Relaxed structures from a DFT study of a vacancy of Ga next to a vacancy of P in GaP (F-43m)

They can include metastable forms, forms that only their symmetry keeps from distorting, and reference structures, such as a clean host or a free molecule. Many lattices were held, and may come from another functional. Learned potentials proposed many of the starting structures, and made any amorphous part.

A supercell with the defect (107 Ga and 107 P atoms, charge +2, net moment 2 μB), relaxed in HSE06:
214
Lattice="0 0 16.3558 0 16.3559 0 -16.3559 0 0" pbc="T T T"
Ga -8.173 2.73 0.007
Ga -5.456 5.447 0.007
Ga -10.897 5.455 -0.001
Ga 0 5.457 0.002
Ga -13.626 8.168 0.001
Ga -8.181 8.171 -0.001
Ga -10.894 10.9 0.001
Ga -0.009 10.851 0.011
Ga -13.577 13.639 0.011
Ga -8.182 13.63 0.002
Ga -5.457 0.014 0.062
Ga -2.74 2.73 0.063
P -14.97 12.244 1.329
P -4.074 1.347 1.425
P -14.977 1.391 1.406
P -9.538 1.368 1.366
P -12.258 4.097 1.373
P -6.807 4.081 1.37
P -1.364 4.103 1.37
P -14.991 6.811 1.364
P -9.535 6.809 1.367
P -4.094 6.812 1.366
P -12.255 9.529 1.357
P -6.823 9.532 1.373
P -1.363 9.51 1.364
P -9.537 12.265 1.364
P -4.117 12.252 1.407
P -12.236 14.993 1.364
P -6.829 14.993 1.37
Ga -8.179 0.013 2.738
Ga -10.898 2.727 2.732
Ga -13.643 5.441 2.731
Ga -8.173 5.447 2.734
Ga -2.739 5.454 2.738
Ga -16.35 8.158 2.739
Ga -10.895 8.169 2.733
Ga -5.453 8.172 2.732
Ga -13.594 10.868 2.744
Ga -8.166 10.918 2.731
Ga -2.713 10.862 2.716
Ga -10.883 13.624 2.739
Ga -13.588 16.343 2.716
Ga -5.447 2.721 2.756
Ga -0.085 2.704 2.756
Ga -5.428 13.718 2.759
Ga -16.064 13.338 3.029
P -1.48 1.292 4.024
P -4.011 15.116 4.017
P -12.269 1.365 4.092
P -6.822 1.368 4.103
P -15.018 4.067 4.087
P -9.543 4.09 4.094
P -4.095 4.096 4.103
P -12.274 6.809 4.09
P -6.816 6.817 4.094
P -1.366 6.811 4.094
P -14.995 9.538 4.092
P -9.535 9.548 4.09
P -4.091 9.544 4.092
P -12.263 12.269 4.092
P -6.793 12.293 4.086
P -1.407 12.254 4.119
P -14.98 15.036 4.119
P -9.536 14.996 4.094
Ga -5.422 0.004 5.428
Ga -0.084 0.033 5.438
Ga -2.733 2.698 5.43
Ga -2.762 13.717 5.435
Ga -10.898 0.004 5.454
Ga -13.643 2.725 5.453
Ga -8.181 2.732 5.461
Ga -0.007 5.443 5.456
Ga -10.906 5.451 5.456
Ga -5.458 5.456 5.461
Ga -13.627 8.171 5.459
Ga -8.177 8.18 5.456
Ga -2.73 8.172 5.454
Ga -16.349 10.877 5.486
Ga -10.896 10.901 5.459
Ga -5.451 10.918 5.453
Ga -13.602 13.623 5.486
Ga -8.168 13.637 5.456
P -15.016 1.359 6.797
P -9.544 1.367 6.818
P -4.099 1.372 6.821
P -12.273 4.085 6.812
P -6.82 4.094 6.82
P -1.372 4.075 6.802
P -14.997 6.809 6.813
P -9.543 6.817 6.815
P -4.093 6.818 6.818
P -12.266 9.54 6.815
P -6.811 9.547 6.812
P -1.373 9.533 6.824
P -14.994 12.268 6.821
P -9.535 12.271 6.813
P -4.085 12.291 6.796
P -12.259 15.003 6.824
P -6.801 15.002 6.801
P -1.368 14.997 6.826
Ga -13.643 0.005 8.168
Ga -8.168 0.005 8.169
Ga -2.737 0.012 8.177
Ga -10.907 2.729 8.178
Ga -5.458 2.732 8.18
Ga -0.006 2.73 8.169
Ga -2.732 5.443 8.169
Ga -13.63 5.451 8.177
Ga -8.181 5.455 8.181
Ga -10.902 8.177 8.179
Ga -5.454 8.181 8.178
Ga 0.001 8.17 8.181
Ga -13.624 10.899 8.181
Ga -8.177 10.904 8.177
Ga -2.732 10.917 8.168
Ga -10.896 13.629 8.181
Ga -5.456 13.636 8.169
Ga -0.004 13.633 8.18
P -12.274 1.363 9.535
P -6.818 1.368 9.542
P -1.367 1.368 9.536
P -14.996 4.088 9.536
P -9.543 4.09 9.542
P -4.094 4.092 9.542
P -12.268 6.814 9.54
P -6.816 6.817 9.542
P -1.367 6.808 9.534
P -14.992 9.538 9.539
P -9.54 9.542 9.54
P -4.088 9.548 9.535
P -12.264 12.266 9.539
P -6.813 12.27 9.536
P -1.364 12.266 9.536
P -14.992 14.993 9.536
P -9.534 14.997 9.533
P -4.095 14.996 9.536
Ga -16.35 0.012 10.882
Ga -10.895 0.007 10.893
Ga -5.454 0.004 10.896
Ga -13.626 2.733 10.896
Ga -8.179 2.729 10.905
Ga -2.731 2.728 10.896
Ga -16.354 5.456 10.896
Ga -10.903 5.454 10.902
Ga -5.455 5.453 10.905
Ga -13.628 8.176 10.902
Ga -8.18 8.177 10.902
Ga -2.733 8.17 10.893
Ga -10.902 10.902 10.902
Ga -5.459 10.9 10.896
Ga -0.001 10.901 10.893
Ga -13.627 13.63 10.893
Ga -8.181 13.628 10.896
Ga -2.738 13.624 10.882
P -1.364 14.994 12.235
P -14.995 1.365 12.262
P -9.538 1.364 12.27
P -4.093 1.367 12.267
P -12.266 4.089 12.265
P -6.813 4.087 12.271
P -1.373 4.098 12.257
P -14.992 6.813 12.264
P -9.54 6.814 12.267
P -4.09 6.812 12.27
P -12.267 9.541 12.266
P -6.815 9.54 12.265
P -1.356 9.529 12.254
P -14.989 12.263 12.26
P -9.539 12.266 12.264
P -4.091 12.269 12.262
P -12.254 14.986 12.254
P -6.824 15.003 12.257
Ga -13.593 0.017 13.593
Ga -8.174 0.004 13.637
Ga -10.898 2.733 13.626
Ga -5.453 2.727 13.639
Ga -16.346 2.761 13.599
Ga -2.731 5.448 13.637
Ga -13.624 5.455 13.623
Ga -8.178 5.452 13.629
Ga -10.902 8.176 13.627
Ga -5.459 8.171 13.626
Ga 0 8.168 13.627
Ga -13.627 10.901 13.627
Ga -8.181 10.898 13.624
Ga -2.743 10.867 13.593
Ga -10.894 13.63 13.627
Ga -5.486 13.62 13.599
Ga -0.01 13.64 13.576
Ga -2.716 16.346 13.584
P -12.263 1.365 14.995
P -6.803 1.362 15.009
P -1.403 1.389 14.975
P -14.993 4.095 14.994
P -9.537 4.088 14.995
P -4.088 4.076 15.009
P -12.264 6.813 14.992
P -6.814 6.811 14.995
P -1.363 6.811 14.992
P -14.989 9.535 14.989
P -9.539 9.538 14.992
P -4.091 9.538 14.995
P -1.327 12.242 14.969
P -12.261 12.263 14.989
P -6.82 12.268 14.994
P -14.968 14.957 14.968
P -9.537 14.993 14.992
P -4.115 15.033 14.975
Ga -16.059 0.301 16.062
Ga -3.027 13.333 16.062
Ga -13.601 2.76 16.348
Ga -5.485 10.876 16.349
Ga -10.884 0.011 16.35
Ga -2.737 8.159 16.35
